Relaxed structures: Cu(001) on Ta-ended TaN(0001) (tungsten carbide structure)

The metal film is strained to fit the substrate, and the learned potential PET-MAD placed it. DFT then relaxed the substrate's upper half and the film's two nearest planes, with the rest of the film rigid.

The substrate's slab alone (21 N and 21 Ta atoms), relaxed in r2SCAN+rVV10:
42
Lattice="4.3948 -2.5373 0 2.9298 10.1492 0 0 0 25.4409" pbc="T T F"
N 2.931 -1.691 5.5
N 1.466 0.846 5.5
N 4.396 0.846 5.5
N 2.931 3.384 5.5
N 5.861 3.384 5.5
N 4.396 5.921 5.5
N 2.931 8.458 5.5
Ta 0 0 6.539
Ta 2.93 0 6.539
Ta 1.465 2.537 6.539
Ta 4.395 2.537 6.539
Ta 2.93 5.074 6.539
Ta 5.86 5.074 6.539
Ta 4.395 7.612 6.539
N 2.93 -1.692 8.089
N 1.465 0.846 8.089
N 4.395 0.846 8.089
N 2.93 3.383 8.089
N 5.86 3.383 8.089
N 4.395 5.92 8.089
N 2.93 8.458 8.089
Ta 0 0 9.496
Ta 2.929 0 9.496
Ta 1.465 2.537 9.496
Ta 4.394 2.537 9.496
Ta 2.929 5.074 9.496
Ta 5.859 5.074 9.496
Ta 4.394 7.612 9.496
N 2.93 -1.692 10.913
N 1.465 0.846 10.913
N 4.395 0.846 10.913
N 2.93 3.383 10.913
N 5.86 3.383 10.913
N 4.395 5.92 10.913
N 2.93 8.457 10.913
Ta 2.926 -0.003 12.368
Ta 1.461 2.535 12.368
Ta 4.391 2.535 12.368
Ta 2.926 5.072 12.368
Ta 5.856 5.072 12.368
Ta 4.391 7.609 12.368
Ta 7.321 7.61 12.368

The strained film alone (32 Cu atoms), relaxed in r2SCAN+rVV10:
32
Lattice="4.3948 -2.5373 0 2.9298 10.1492 0 0 0 25.4409" pbc="T T F"
Cu 2.86 -1.205 14.744
Cu 0.662 0.064 14.744
Cu 4.142 1.015 14.744
Cu 1.944 2.284 14.744
Cu 5.423 3.235 14.744
Cu 3.226 4.504 14.744
Cu 4.508 6.724 14.744
Cu 2.31 7.993 14.744
Cu 4.599 -0.729 16.441
Cu 2.402 0.539 16.441
Cu 3.684 2.759 16.441
Cu 1.487 4.028 16.441
Cu 4.966 4.98 16.441
Cu 2.768 6.248 16.441
Cu 6.247 7.2 16.441
Cu 4.05 8.468 16.441
Cu 2.861 -1.205 18.203
Cu 0.663 0.064 18.203
Cu 4.143 1.016 18.203
Cu 1.945 2.284 18.203
Cu 5.424 3.236 18.203
Cu 3.227 4.504 18.203
Cu 4.509 6.724 18.203
Cu 2.311 7.993 18.203
Cu 4.6 -0.729 19.983
Cu 2.403 0.54 19.983
Cu 3.685 2.76 19.983
Cu 1.487 4.029 19.983
Cu 4.967 4.98 19.983
Cu 2.769 6.249 19.983
Cu 6.248 7.2 19.983
Cu 4.051 8.469 19.983
